Relaxed structures: amorphous SiO2/HfO2 with an oxide layer of 75% Dy and 25% Mg

Each slab has the added oxide between SiO2 below and HfO2 above. Learned potentials melted, quenched and relaxed it. DFT then relaxed only its middle, for up to 12 steps.

A slab (Dy6Hf24Mg2O107Si24), relaxed in r2SCAN:
163
Lattice="10.5 0 0 0 10.5 0 0 0 29" pbc="T T F"
O 4.413 2.258 5.273
O 3.94 5.146 5.323
O 2.058 3.404 5.462
O 4.41 7.723 5.577
O 2.868 0.084 5.734
O 1.858 6.798 5.732
O 5.436 10.142 5.664
Si 3.628 3.621 5.807
O 9.622 7.086 5.781
O 7.02 7.79 5.939
Si 4.308 0.776 6.022
O 0.536 1.276 5.971
Si 3.434 6.524 6.059
Si 5.616 8.594 6.228
O 0.703 9.109 6.152
O 10.113 3.799 6.303
Si 0.883 2.815 6.391
O 7.891 5.193 6.412
Si 0.564 7.515 6.409
Si 8.194 6.815 6.533
Si 1.424 10.497 6.47
O 8.135 2.381 7.124
Si 8.693 3.921 7.076
O 3.928 3.719 7.396
O 4.317 1.161 7.613
O 3.536 6.479 7.669
O 5.439 8.671 7.845
O 1.507 2.741 7.907
O 0.491 7.145 8.005
O 1.609 0.13 8.092
O 6.822 0.281 8.142
O 8.406 7.182 8.113
Si 7.302 1.797 8.408
Si 4.563 2.6 8.35
O 6.127 2.892 8.448
O 8.848 4.271 8.637
O 3.071 8.784 8.849
Si 1.221 1.483 8.894
Si 6.03 9.64 8.995
Si 3.567 7.229 9.136
Si 9.74 7.282 9.052
O 10.206 1.342 9.317
O 3.957 2.953 9.772
O 5.01 6.955 9.76
Si 3.16 10.082 9.85
O 7.953 1.957 9.932
O 4.806 10.306 9.889
O 2.364 1.058 10.011
O 9.648 8.582 9.982
O 7.001 8.856 9.978
O 9.727 6.107 10.143
Si 8.941 4.698 10.224
O 2.577 6.903 10.474
Si 9.284 1.316 10.655
Si 8.318 8.862 10.909
O 10.083 3.734 10.95
O 7.585 4.768 11.104
O 8.711 10.412 11.175
Si 3.881 3.303 11.318
O 2.586 9.472 11.255
Dy 5.97 6.442 11.519
O 2.262 3.298 11.707
O 4.737 4.612 11.749
O 0.065 1.516 11.787
Si 2.651 7.882 11.797
Si 0.657 3.109 12.008
O 7.89 7.774 12.036
O 4.562 2.185 12.281
O 4.173 7.887 12.5
O 1.422 7.937 12.82
O 6.488 10.092 12.845
O 8.072 1.82 12.922
Dy 6.369 3.451 13.035
Dy 0.741 9.999 13.108
Si 7.822 0.317 13.466
O 9.013 9.682 13.463
O 0.565 3.395 13.555
Hf 4.642 9.7 13.561
O 2.742 0.064 13.722
O 6.604 5.87 14.002
Dy 3.183 2.21 14.094
Mg 9.469 2.624 14.307
Dy 7.736 8.033 14.31
O 7.976 3.785 14.638
O 4.906 0.873 14.72
O 4.925 3.584 14.753
O 10.423 0.972 14.893
O 7.635 0.404 15.124
O 5.646 8.851 15.078
Si 7.411 5.147 15.251
O 8.552 6.278 15.541
O 9.429 8.727 15.959
O 2.918 2.6 16.183
Hf 5.816 0.128 16.289
Hf 9.445 0.264 16.403
Hf 4.754 3.598 16.735
O 6.757 4.761 16.747
O 6.078 1.949 17.126
Hf 9.544 7.144 17.128
O 4.029 0.065 17.416
O 8.899 1.908 17.439
O 4.169 5.442 17.444
O 0.486 5.832 17.425
O 0.738 0.128 17.58
O 7.45 10.146 17.614
Hf 2.309 1.714 17.835
O 7.763 6.963 18.077
O 3.829 2.785 18.503
O 0.983 3.007 18.452
Hf 7.465 1.528 18.681
Hf 7.333 5.106 18.75
O 9.879 8.238 18.799
Hf 3.956 6.665 18.938
O 5.336 8.225 18.918
Hf 0.673 4.79 19.039
O 2.631 8.358 19.028
O 6.625 3.28 19.232
Hf 4.122 9.786 19.194
Hf 0.628 9.655 19.288
Dy 7.577 8.783 19.359
O 9.231 5.132 19.598
O 9.291 0.131 19.738
O 5.949 0.274 19.743
O 2.376 0.419 19.697
O 5.679 5.646 19.744
O 2.417 5.546 19.755
Mg 4.778 3.316 19.994
O 0.618 1.878 21.357
O 4.119 1.876 21.354
O 7.62 1.876 21.355
O 0.618 7.129 21.364
O 4.118 7.127 21.359
O 7.623 7.125 21.362
O 0.621 4.603 21.557
O 4.119 4.602 21.555
O 7.622 4.601 21.554
O 4.121 9.85 21.551
O 7.624 9.849 21.554
O 0.621 9.851 21.554
Hf 2.371 0.465 21.839
Hf 5.873 0.464 21.839
Hf 9.372 0.465 21.841
Hf 2.37 5.717 21.847
Hf 5.871 5.714 21.845
Hf 9.371 5.717 21.848
Hf 0.62 3.129 22.943
Hf 4.12 3.127 22.94
Hf 7.621 3.127 22.941
Hf 0.621 8.381 22.947
Hf 4.121 8.38 22.943
Hf 7.623 8.379 22.945
O 2.373 1.834 23.31
O 5.87 1.835 23.308
O 9.368 1.833 23.313
O 2.376 7.085 23.319
O 5.868 7.086 23.314
O 9.369 7.084 23.323
O 2.369 4.275 23.37
O 5.87 4.275 23.368
O 9.371 4.274 23.37
O 2.37 9.527 23.367
O 5.872 9.527 23.366
O 9.373 9.526 23.37

A slab (Dy6Hf24Mg2O107Si24), relaxed in r2SCAN:
163
Lattice="10.5 0 0 0 10.5 0 0 0 29" pbc="T T F"
O 0.461 9.756 5.162
O 0.655 1.933 5.268
O 9.621 7.134 5.357
O 3.019 0.403 5.595
O 9.746 4.379 5.661
Si 1.363 0.512 5.771
O 8.379 9.39 5.846
Si 9.87 8.713 5.856
Si 10.28 2.947 6.252
Si 9.252 5.818 6.305
O 5.738 10.232 6.275
O 7.651 5.815 6.711
O 3.642 8.702 6.713
Si 4.124 10.233 6.652
O 8.962 2.128 6.79
O 4.944 6.432 6.789
Si 7.14 9.61 6.903
O 2.16 6.698 7.252
O 0.056 8.493 7.309
O 1.25 0.537 7.388
Si 3.674 7.267 7.424
Si 6.43 6.566 7.503
O 0.745 3.134 7.568
O 6.796 8.162 7.566
O 10.139 5.967 7.661
Si 0.728 7.141 7.904
O 7.773 0.113 8.016
O 4.055 0.388 8.146
Si 8.644 1.46 8.242
Si 0.999 1.764 8.425
O 10.057 1.296 9.01
O 6.143 5.999 9.025
O 3.961 7.389 9.019
O 7.791 2.332 9.326
O 4.028 2.908 9.436
O 1.02 7.57 9.443
Si 3.726 1.277 9.471
O 2.078 1.487 9.581
Si 4.897 6.463 9.962
O 1.739 4.296 10.374
O 9.628 3.724 10.495
Si 3.308 3.829 10.578
O 4.138 5.215 10.597
O 4.472 0.538 10.656
Si 8.489 2.59 10.78
Si 0.433 7.73 10.943
O 9.855 8.969 11.036
Si 0.319 4.617 11.13
O 10.424 6.203 11.219
O 5.374 7.38 11.223
O 9.015 1.151 11.377
O 7.379 3.149 11.826
O 3.485 3.03 11.992
Si 9.726 10.318 11.976
O 1.55 8.133 12.088
Dy 5.284 9.74 12.094
O 7.371 8.556 12.18
O 7.305 5.736 12.266
O 0.817 0.163 12.382
Si 6.557 7.169 12.398
O 0.389 4.095 12.632
Si 6.966 4.273 12.928
Si 1.778 9.468 13.023
O 3.333 9.859 13.118
O 5.372 4.287 13.226
Si 3.933 3.594 13.459
O 9.12 10.135 13.468
O 5.956 7.463 13.844
O 2.682 4.554 13.863
Si 1.133 4.046 14.045
O 5.968 10.464 14.025
O 7.772 4.012 14.309
Mg 0.004 0.627 14.518
O 0.935 2.476 14.542
Dy 7.555 8.885 14.45
O 1.229 9.399 14.573
O 4.109 2.546 14.7
Dy 4.113 0.211 15.134
O 0.324 4.981 15.089
Mg 8.9 5.394 15.208
O 9.054 7.371 15.256
Dy 0.53 7.749 15.999
O 9.338 0.931 16.134
Dy 7.401 2.492 16.073
O 4.181 8.809 16.058
O 5.271 6.309 16.324
O 2.507 6.729 16.374
Si 4.042 7.314 16.524
Dy 0.439 2.998 16.603
O 2.379 4.02 16.612
O 5.478 1.216 16.742
Hf 4.057 2.982 16.803
O 5.895 3.834 16.81
O 8.961 4.09 16.877
O 2.832 1.284 16.951
O 0.581 9.36 17.7
O 7.513 9.461 17.921
O 0.277 6.594 18.008
Hf 9.275 0.085 18.128
O 7.725 1.554 18.113
Hf 2.298 5.472 18.134
O 7.64 6.61 18.128
O 0.4 1.435 18.192
Hf 5.739 5.503 18.151
O 4.011 7.109 18.221
Hf 2.145 0.129 18.493
Hf 5.956 0.187 18.473
O 4.005 4.388 18.486
O 0.804 4.13 18.636
Hf 9.11 5.193 18.637
O 4.064 9.968 18.601
O 7.137 4.327 19.064
Hf 7.579 7.947 19.646
O 9.348 9.056 19.637
Hf 0.506 7.833 19.679
Hf 7.598 2.594 19.843
Hf 0.439 2.558 19.862
Hf 4.132 8.249 19.867
O 2.153 9.001 19.851
O 5.958 9.141 19.951
O 9.282 1.224 20.141
O 2.085 1.301 20.126
O 5.958 1.37 20.086
O 9.297 3.773 20.07
O 2.125 6.386 20.056
O 5.739 6.603 20.087
O 9.272 6.555 20.218
O 0.516 2.43 21.857
O 4.013 2.431 21.854
O 7.514 2.432 21.855
O 0.518 7.683 21.85
O 4.016 7.681 21.852
O 7.518 7.683 21.851
O 4.016 5.155 22.05
O 7.513 5.154 22.049
O 4.015 10.404 22.047
O 7.517 10.406 22.049
O 0.512 5.155 22.051
O 0.515 10.403 22.05
Hf 2.265 1.018 22.338
Hf 5.766 1.019 22.336
Hf 9.267 1.02 22.34
Hf 2.264 6.268 22.334
Hf 5.765 6.27 22.336
Hf 9.263 6.268 22.337
Hf 0.514 3.682 23.441
Hf 4.014 3.682 23.439
Hf 7.512 3.682 23.439
Hf 0.515 8.93 23.438
Hf 4.015 8.932 23.436
Hf 7.516 8.933 23.436
O 2.265 2.387 23.811
O 5.764 2.386 23.809
O 9.266 2.388 23.811
O 2.264 7.637 23.806
O 5.767 7.638 23.807
O 9.265 7.637 23.808
O 2.264 4.828 23.862
O 5.764 4.828 23.863
O 9.261 4.828 23.865
O 2.266 10.078 23.864
O 5.764 10.078 23.861
O 9.264 10.079 23.866

A slab (Dy6Hf24Mg2O107Si24), relaxed in r2SCAN:
163
Lattice="10.5 0 0 0 10.5 0 0 0 29" pbc="T T F"
O 3.448 8.718 5.169
O 0.634 7.739 5.324
O 6.03 9.548 5.299
O 8.596 8.468 5.658
O 4.009 0.845 5.766
O 7.993 0.663 5.931
Si 2.166 7.961 5.895
Si 4.506 9.771 5.88
O 9.42 3.087 6.049
O 9.349 5.873 6.141
O 2.666 6.396 6.121
Si 7.485 9.611 6.072
O 3.148 3.468 6.233
Si 9.773 7.464 6.213
O 10.472 0.589 6.315
Si 9.185 1.55 6.609
Si 3.411 1.947 6.828
Si 2.521 4.906 6.829
Si 9.834 4.478 6.854
O 0.948 4.583 7.003
O 1.863 9.152 7.009
Si 1.078 0.036 7.371
O 2.069 1.305 7.486
O 4.611 9.432 7.478
O 7.209 9.273 7.635
O 10.144 7.732 7.79
O 4.399 2.02 8.126
O 8.902 1.745 8.209
O 3.348 5.159 8.187
O 9.188 4.302 8.343
Si 5.838 8.989 8.433
O 0.243 10.16 8.711
O 5.655 7.423 8.821
Si 8.324 3.054 9.02
O 6.655 3.184 8.989
O 1.848 7.436 9.01
Si 0.465 8.443 8.977
Si 2.709 6.114 9.411
Si 5.195 2.485 9.465
O 5.843 10.058 9.594
O 3.82 3.141 10.278
O 1.836 5.046 10.307
O 10.335 8.245 10.427
O 8.86 2.889 10.528
O 3.874 6.53 10.452
Si 5.375 7.184 10.453
O 5.682 1.587 10.729
O 1.051 2.552 10.813
Si 2.33 3.586 10.894
O 6.36 6.133 11.18
Si 5.963 10.361 11.191
O 5.369 8.537 11.366
Si 10.065 2.663 11.583
O 7.571 10.216 11.589
Si 0.361 8.136 11.969
O 1.974 8.274 12.098
O 2.741 3.825 12.433
O 5.072 0.177 12.525
O 9.62 1.291 12.458
O 5.854 4.005 12.63
O 0.06 6.668 12.569
Dy 4.53 2.439 12.707
O 10.137 3.779 12.697
Si 6.005 5.586 12.703
O 9.909 9.241 12.737
Si 8.744 10.373 12.68
Dy 2.248 5.987 12.999
Dy 4.002 8.825 13.24
O 4.654 6.376 13.276
O 7.099 6.003 13.848
Dy 9.462 5.343 13.973
O 8.143 0.068 14.19
O 3.113 0.15 14.26
Mg 9.329 1.798 14.503
O 2.577 7.749 14.65
O 1.085 5.293 14.708
O 8.345 3.427 14.779
O 4.083 2.582 14.938
O 5.471 8.489 14.934
Si 4.004 1.013 15.334
Hf 5.688 6.553 15.468
O 5.546 0.572 15.591
Dy 1.449 9.845 15.649
O 10.492 0.985 15.8
O 3.878 5.617 15.844
Hf 6.975 9.64 15.779
O 0.306 7.926 15.873
Hf 1.942 6.502 16.043
O 7.594 7.623 15.981
Si 7.896 4.053 16.186
O 6.41 4.673 16.298
O 8.995 5.317 16.398
Mg 4.513 3.842 16.583
O 3.206 0.65 16.71
O 8.792 9.699 16.975
Hf 9.237 7.705 17.077
O 8.375 3.029 17.383
O 5.488 7.045 17.665
O 2.751 7.434 17.654
O 6.294 9.848 17.727
Hf 10.02 0.864 17.818
O 5.341 2.518 17.829
O 0.494 6.128 17.789
O 0.918 9.926 17.806
O 0.462 2.716 18.023
Hf 4.743 0.683 18.185
Hf 9.921 4.469 18.196
Si 4.192 7.683 18.451
O 2.762 4.336 18.576
O 3.881 9.268 18.801
O 8.332 7.81 18.932
O 8.483 0.832 19.135
O 8.324 4.938 19.2
Dy 7.002 2.803 19.283
O 3.153 1.177 19.378
Hf 1.945 6.19 19.414
Hf 7.364 9.661 19.434
Hf 1.942 2.784 19.457
Hf 6.804 6.293 19.484
Hf 1.966 9.832 19.513
O 3.813 6.734 19.679
O 5.942 0.81 19.903
O 0.668 0.935 19.907
O 1.052 8.028 19.932
O 0.61 4.525 19.958
O 5.868 4.604 19.961
O 6.019 8.105 20.019
O 1.905 2.764 21.601
O 7.155 2.754 21.602
O 1.908 6.253 21.596
O 7.157 6.257 21.599
O 1.907 9.756 21.6
O 7.158 9.751 21.601
O 4.63 2.754 21.794
O 9.878 2.759 21.792
O 4.632 6.254 21.792
O 9.881 6.256 21.788
O 4.632 9.753 21.792
O 9.883 9.759 21.794
Hf 0.496 1.01 22.084
Hf 5.746 1.003 22.085
Hf 0.498 4.508 22.082
Hf 5.747 4.505 22.084
Hf 0.499 8.005 22.079
Hf 5.75 8.003 22.085
Hf 3.162 2.755 23.183
Hf 8.412 2.756 23.185
Hf 3.163 6.253 23.18
Hf 8.415 6.254 23.182
Hf 3.163 9.752 23.182
Hf 8.413 9.754 23.183
O 1.869 1.011 23.554
O 4.309 1.002 23.607
O 7.119 1.005 23.555
O 9.56 1.007 23.61
O 1.87 4.511 23.557
O 4.312 4.504 23.608
O 7.121 4.508 23.555
O 9.562 4.506 23.608
O 1.871 8.005 23.551
O 4.312 8.003 23.608
O 7.122 8.006 23.558
O 9.563 8.004 23.604

A slab (Dy6Hf24Mg2O107Si24), relaxed in r2SCAN:
163
Lattice="10.5 0 0 0 10.5 0 0 0 29" pbc="T T F"
O 0.962 0.732 5.334
O 6.463 9.793 5.28
O 8.982 10.395 5.341
O 8.366 7.775 5.518
O 3.79 0.089 5.562
O 9.45 2.54 5.582
O 7.145 3.904 5.661
Si 9.97 1.032 5.942
O 9.337 5.275 5.891
Si 7.912 9.303 5.859
O 4.889 5.607 5.964
O 4.597 8.189 6.009
Si 5.062 9.721 6.118
Si 2.286 0.317 6.198
O 4.737 3.018 6.204
Si 8.681 3.822 6.229
Si 5.747 4.28 6.396
Si 9.066 6.73 6.573
Si 4.341 6.861 6.869
O 0.046 7.358 6.903
O 1.889 9.407 6.91
O 2.49 1.681 7.072
O 2.732 6.909 7.215
Si 3.699 2.698 7.394
Si 1.471 7.931 7.467
O 7.829 9.237 7.493
O 9.979 0.842 7.557
O 5.452 10.163 7.658
O 8.748 3.639 7.849
O 8.011 6.479 7.833
O 3.157 4.156 7.934
O 6.177 4.528 7.947
O 5.326 6.929 8.179
Si 6.807 9.943 8.548
O 4.516 2.015 8.613
O 0.675 4.201 8.573
Si 6.609 5.971 8.553
O 7.721 0.845 8.963
Si 9.37 0.756 9.016
O 1.189 8.136 9.043
Si 9.739 3.606 9.13
Si 2.195 4.252 9.235
O 9.914 2.095 9.735
O 9.809 9.93 9.799
O 6.42 9.554 10.031
O 2.59 2.928 10.123
O 6.845 6.054 10.097
Si 4.016 2.108 10.172
O 2.559 5.551 10.16
Si 0.252 8.663 10.249
O 9.058 4.331 10.41
O 3.715 0.669 10.971
O 5.319 2.62 10.952
O 9.914 7.535 10.982
Dy 6.595 0.898 11.202
O 1.288 9.299 11.346
Si 3.232 5.817 11.631
Si 6.417 6.25 11.627
O 4.809 6.159 11.691
Si 8.56 3.971 11.932
O 7.994 2.472 12.201
O 7.295 4.989 12.306
O 3.086 4.409 12.401
O 2.488 7.079 12.366
O 7.099 7.487 12.351
Si 3.765 0.54 12.621
Si 1.841 8.552 12.671
Dy 9.068 6.815 12.782
O 9.737 4.552 12.915
O 5.328 0.686 13.058
O 2.89 1.815 13.225
O 2.955 9.7 13.173
Si 3.242 3.364 13.629
O 0.597 8.417 13.731
Dy 6.737 2.445 14.199
Dy 0.166 0.337 14.435
O 8.507 0.701 14.403
O 4.713 3.489 14.355
O 2.258 3.975 14.744
O 8.595 6.563 15.048
O 7.969 4.044 15.056
Dy 10.471 4.125 15.094
O 0.353 2.058 15.582
Mg 10.179 7.601 15.688
Si 7.623 5.459 15.772
Dy 3.893 5.014 15.908
O 0.741 5.994 15.899
O 6.035 5.852 15.962
O 10.034 9.54 16.025
O 6.665 9.328 16.135
Hf 8.09 0.133 16.249
O 6.758 1.746 16.254
O 7.92 5.25 17.398
O 2.518 4.675 17.476
Mg 0.634 2.148 17.648
O 1.681 0.417 17.692
O 4.428 0.549 17.686
O 9.498 0.735 17.741
O 4.999 4.027 17.733
O 10.27 4.045 17.67
O 4.495 7.425 17.68
O 9.819 7.532 17.742
O 1.807 7.774 17.762
Hf 5.551 9.242 17.766
Hf 0.851 5.851 17.919
Hf 5.779 2.087 18.008
Hf 0.536 9.367 18.109
Hf 6.048 6 18.226
O 6.91 0.196 18.448
O 6.921 7.885 18.485
O 7.421 2.656 19.027
O 2.155 2.48 19.141
Hf 3.051 0.632 19.244
Hf 8.809 4.168 19.16
Hf 3.342 4.109 19.263
Hf 8.634 7.405 19.349
Hf 3.158 7.636 19.329
Hf 8.527 0.897 19.418
O 2.144 5.857 19.591
O 4.636 2.289 19.749
O 7.432 5.703 19.7
O 9.996 5.833 19.705
O 4.567 9.294 19.693
O 1.952 9.376 19.68
O 9.583 9.379 19.683
O 9.848 2.414 19.809
O 4.691 5.833 19.756
O 3.476 0.604 21.433
O 8.729 0.61 21.419
O 3.477 4.093 21.439
O 8.729 4.106 21.419
O 3.479 7.592 21.432
O 8.731 7.604 21.416
O 0.754 0.606 21.628
O 6 0.606 21.616
O 0.755 4.104 21.631
O 6.002 4.104 21.622
O 0.757 7.606 21.623
O 6.003 7.602 21.612
Hf 4.882 2.354 21.918
Hf 10.138 2.356 21.91
Hf 4.884 5.852 21.917
Hf 10.14 5.856 21.907
Hf 4.886 9.352 21.91
Hf 10.141 9.356 21.907
Hf 2.222 0.602 23.019
Hf 7.47 0.606 23.001
Hf 2.22 4.101 23.023
Hf 7.473 4.106 23.004
Hf 2.221 7.601 23.017
Hf 7.473 7.605 22.998
O 3.513 2.346 23.397
O 1.07 2.353 23.448
O 6.321 2.356 23.438
O 8.76 2.36 23.376
O 1.069 5.856 23.444
O 3.512 5.85 23.392
O 6.322 5.859 23.438
O 8.761 5.86 23.37
O 3.513 9.347 23.38
O 1.071 9.354 23.445
O 6.322 9.356 23.431
O 8.761 9.356 23.368

A slab (Dy6Hf24Mg2O107Si24), relaxed in r2SCAN:
163
Lattice="10.5 0 0 0 10.5 0 0 0 29" pbc="T T F"
O 3.967 4.629 5.216
O 3.258 1.998 5.451
O 1.226 3.705 5.507
O 4.621 7.228 5.549
Si 2.859 3.557 5.811
O 6.643 5.344 5.879
Si 5.016 5.669 5.963
O 6.356 9.007 6.213
O 9.648 1.973 6.279
O 9.304 4.615 6.259
O 8.404 7.239 6.317
O 3.869 9.921 6.268
O 8.76 9.915 6.44
Si 10.417 3.417 6.489
Si 4.815 8.59 6.483
Si 8.084 5.656 6.644
Si 3.644 0.997 6.698
Si 7.81 8.662 6.845
Si 8.967 0.831 7.228
O 5.014 1.647 7.286
O 2.965 3.715 7.422
O 4.716 5.544 7.541
O 2.458 1.23 7.84
O 7.546 1.38 7.786
O 0.539 3.223 8.008
O 4.599 8.04 8.012
O 2.336 6.853 8.196
O 8.011 5.58 8.272
Si 6.07 1.26 8.433
Si 2.073 2.758 8.374
Si 3.93 6.607 8.438
O 9.85 0.458 8.522
O 7.625 8.585 8.478
O 5.637 10.237 8.802
O 10.43 6.488 8.996
O 0.984 8.976 9.088
Si 1.218 7.401 9.248
Si 9.056 5.742 9.536
O 5.955 2.449 9.558
Si 6.637 9.2 9.61
Si 0.238 10.277 9.65
O 2.604 3.217 9.823
O 3.957 6.21 10.022
O 1.277 0.877 10.245
O 6.238 5.147 10.219
O 9.338 4.304 10.303
O 6.059 7.921 10.422
O 7.351 10.248 10.602
Si 6.045 3.612 10.671
O 8.319 6.653 10.651
O 1.686 7.189 10.825
O 9.851 9.745 10.893
O 9.097 1.726 10.967
Si 6.726 6.531 11.017
Si 3.069 3.445 11.328
Si 3.019 6.386 11.323
Si 8.655 0.212 11.45
Si 8.858 3.243 11.461
O 4.681 3.473 11.605
O 3.094 9.989 11.629
Si 2.041 0.668 11.674
O 7.242 3.338 11.715
O 2.543 4.889 11.877
O 2.492 2.203 12.174
O 6.417 6.385 12.563
O 3.544 7.11 12.636
O 1.092 0.324 12.949
O 9.559 3.492 12.909
O 8.397 0.107 12.985
Dy 2.063 8.803 13.184
Mg 1.363 1.96 14.06
O 5.312 1.061 14.192
Dy 5.435 7.356 14.184
Dy 5.335 3.342 14.317
Mg 2.581 5.475 14.259
O 7.441 2.824 14.478
Si 9.031 3.197 14.472
O 3.736 9.226 14.545
O 2.35 3.611 14.648
Dy 7.455 0.494 14.776
O 1.775 7.182 14.761
O 6.9 8.834 14.817
O 9.832 1.813 14.905
O 4.467 5.48 14.881
Si 4.242 0.208 15.087
O 2.961 1.186 15.254
O 9.286 4.506 15.356
O 1.104 9.84 15.924
O 6.691 6.375 16.08
O 4.992 3.39 16.411
Hf 2.198 8.199 16.376
Hf 2.728 2.847 16.531
Hf 7.76 8.236 16.53
O 8.66 10.124 16.489
O 4.986 10.384 16.477
Hf 10.409 0.646 16.686
O 0.822 2.482 16.919
Hf 4.877 5.45 16.995
Hf 8.402 5.012 17.086
O 3.924 7.426 17.121
O 9.085 6.984 17.293
O 2.961 4.611 17.442
O 8.228 2.951 17.538
O 1.254 7.43 17.838
O 6.55 8.497 18.005
O 6.596 4.931 18.199
O 3.153 1.975 18.38
Hf 5.104 9.832 18.384
O 0.389 0.669 18.683
O 9.69 5.006 18.678
O 3.05 9.74 18.659
O 6.084 0.912 18.831
Hf 6.585 2.809 18.943
Dy 9.983 2.874 19.099
O 4.369 5.841 19.126
Hf 10.289 6.888 19.352
Hf 2.926 7.402 19.361
Hf 3.066 4.203 19.473
Dy 6.507 6.848 19.541
Hf 2.167 0.831 19.591
O 1.738 5.719 19.716
O 8.515 7.696 19.922
O 1.494 2.899 20.034
O 4.863 3.331 19.978
O 4.8 8.319 19.959
O 8.119 2.991 20.096
O 1.227 8.277 20.109
O 3.073 1.649 21.667
O 10.068 1.648 21.662
O 6.57 1.651 21.665
O 3.072 6.899 21.665
O 6.566 6.899 21.667
O 10.071 6.898 21.663
O 3.074 4.176 21.858
O 6.567 4.177 21.859
O 10.072 4.174 21.858
O 3.073 9.425 21.858
O 6.569 9.427 21.857
O 10.071 9.426 21.857
Hf 1.323 3.06 22.145
Hf 4.82 3.059 22.149
Hf 8.32 3.06 22.147
Hf 1.321 8.311 22.144
Hf 4.821 8.309 22.148
Hf 8.32 8.311 22.146
Hf 3.073 0.395 23.249
Hf 6.572 0.396 23.249
Hf 10.072 0.398 23.247
Hf 3.073 5.645 23.249
Hf 10.072 5.646 23.246
Hf 6.57 5.645 23.251
O 1.317 1.691 23.619
O 4.825 1.689 23.625
O 8.323 1.69 23.622
O 1.318 6.94 23.616
O 4.821 6.938 23.623
O 8.323 6.937 23.617
O 1.324 4.498 23.672
O 4.819 4.495 23.68
O 8.32 4.496 23.673
O 1.323 9.75 23.671
O 4.822 9.747 23.676
O 8.32 9.748 23.673

A slab (Dy6Hf24Mg2O107Si24), relaxed in r2SCAN:
163
Lattice="10.5 0 0 0 10.5 0 0 0 29" pbc="T T F"
O 2.502 4.258 5.084
O 5.231 5.897 5.306
O 10.445 3.09 5.503
Si 3.899 4.96 5.734
O 7.493 2.953 5.928
O 7.966 6.501 5.963
Si 1.437 3.488 6.097
O 4.702 3.563 6.061
Si 9.06 3.06 6.443
Si 6.396 6.218 6.45
O 0.376 6.528 6.476
O 3.147 6.063 6.706
O 2.119 2.193 6.761
Si 6.14 3.351 6.811
Si 9.309 6.097 6.846
O 9.16 4.525 7.087
O 5.918 7.503 7.306
O 6.425 4.864 7.388
Si 1.668 5.991 7.397
O 9.197 1.808 7.476
O 1.319 4.409 7.457
O 5.834 2.175 7.88
O 5.696 10.062 8.045
O 3.481 0.656 8.126
Si 2.323 1.757 8.314
O 9.209 6.753 8.294
Si 5.029 0.92 8.545
Si 6.169 8.598 8.466
O 7.749 8.847 8.657
O 0.892 1.212 8.835
O 1.892 6.64 8.876
Si 9.854 1.72 8.959
O 2.924 2.831 9.41
Si 8.793 7.808 9.402
O 9.749 3.172 9.693
O 8.986 0.699 9.854
O 5.588 8.045 9.885
O 10.304 8.141 9.96
O 4.96 1.382 10.104
Si 0.921 6.932 10.169
O 0.126 5.544 10.505
O 7.938 7.095 10.587
Si 3.908 2.456 10.677
Si 10.213 4.069 10.961
O 6.741 10.33 10.999
Si 6.423 7.347 11.105
Si 8.107 0.66 11.206
O 4.631 3.726 11.331
O 1.91 7.282 11.406
O 5.666 6.018 11.519
O 1.036 3.298 11.562
O 7.639 2.139 11.661
O 3.066 1.825 11.891
O 0.858 0.449 11.986
O 9.136 4.124 12.184
Si 1.501 1.879 12.271
Si 5.972 9.821 12.344
Si 5.253 4.76 12.419
O 4.392 9.833 12.408
O 8.898 10.384 12.367
O 6.548 8.251 12.458
Si 7.947 3.208 12.832
O 0.09 8.455 12.793
Si 1.403 7.509 12.948
Si 10.367 10.044 12.957
O 6.648 4.205 13.098
O 0.841 6.063 13.492
O 4.168 5.146 13.594
O 6.536 10.466 13.733
O 1.307 2.272 13.817
Dy 2.145 4.351 13.956
O 2.414 8.157 14.017
O 8.197 2.544 14.264
Dy 3.924 9.696 14.486
O 0.009 10.379 14.499
O 4.513 1.693 14.854
O 5.147 7.74 14.948
Dy 7.183 8.651 14.982
O 8.452 6.978 15.053
Mg 7.584 5.222 15.274
Dy 6.731 1.389 15.505
O 2.263 5.703 15.632
Dy 10.497 6.483 15.606
Dy 0.392 1.579 15.692
Hf 4.166 6.228 15.735
O 9.355 4.573 15.825
O 5.69 4.893 15.876
O 2.343 3.092 15.983
Si 3.478 1.923 16.051
O 5.563 10.002 16.085
O 2.598 0.5 16.182
O 8.267 10.36 16.26
O 4.332 2.361 17.413
O 7.307 2.766 17.439
O 3.805 7.824 17.433
O 0.355 0.176 17.548
O 0.268 8.148 17.478
O 0.131 2.799 17.559
O 0.375 5.495 17.62
O 7.347 8.171 17.591
Mg 2.026 4.338 17.723
O 3.892 5.182 17.667
O 7.427 5.365 17.676
Hf 9.223 4.313 17.832
Hf 5.701 4.231 17.857
Hf 5.496 9.213 17.88
Hf 9.11 9.486 17.854
Hf 2.056 9.575 18
O 3.907 10.312 18.432
O 6.439 0.187 18.767
O 9.046 0.506 19.209
Hf 0.276 1.638 19.164
Hf 7.405 1.761 19.222
Hf 3.82 6.658 19.207
Hf 0.393 6.835 19.181
Hf 7.4 6.811 19.188
Hf 3.704 1.64 19.264
O 5.646 5.615 19.395
O 9.153 5.741 19.421
O 1.916 0.477 19.458
O 2.167 2.957 19.454
O 2.082 5.739 19.452
O 5.557 2.853 19.614
O 9.102 3.041 19.639
O 2.062 8.284 19.573
O 9.078 8.274 19.611
O 5.552 8.112 19.654
O 0.339 1.846 21.303
O 3.836 1.846 21.303
O 7.338 1.848 21.302
O 0.34 7.096 21.305
O 3.838 7.096 21.306
O 7.341 7.097 21.305
O 0.345 4.373 21.499
O 3.843 4.372 21.499
O 7.344 4.375 21.497
O 0.343 9.622 21.499
O 3.842 9.622 21.499
O 7.343 9.623 21.496
Hf 2.093 3.257 21.789
Hf 5.593 3.259 21.786
Hf 9.093 3.26 21.787
Hf 2.092 8.508 21.79
Hf 5.592 8.51 21.788
Hf 9.092 8.509 21.789
Hf 0.343 0.595 22.887
Hf 3.843 0.595 22.887
Hf 7.344 0.595 22.885
Hf 0.345 5.844 22.889
Hf 3.845 5.842 22.889
Hf 7.345 5.844 22.888
O 2.089 1.887 23.262
O 5.59 1.889 23.258
O 9.09 1.889 23.258
O 2.096 4.696 23.314
O 5.596 4.697 23.313
O 9.094 4.697 23.312
O 2.09 7.137 23.264
O 5.591 7.138 23.261
O 9.093 7.139 23.262
O 2.094 9.946 23.313
O 5.595 9.947 23.312
O 9.093 9.947 23.312
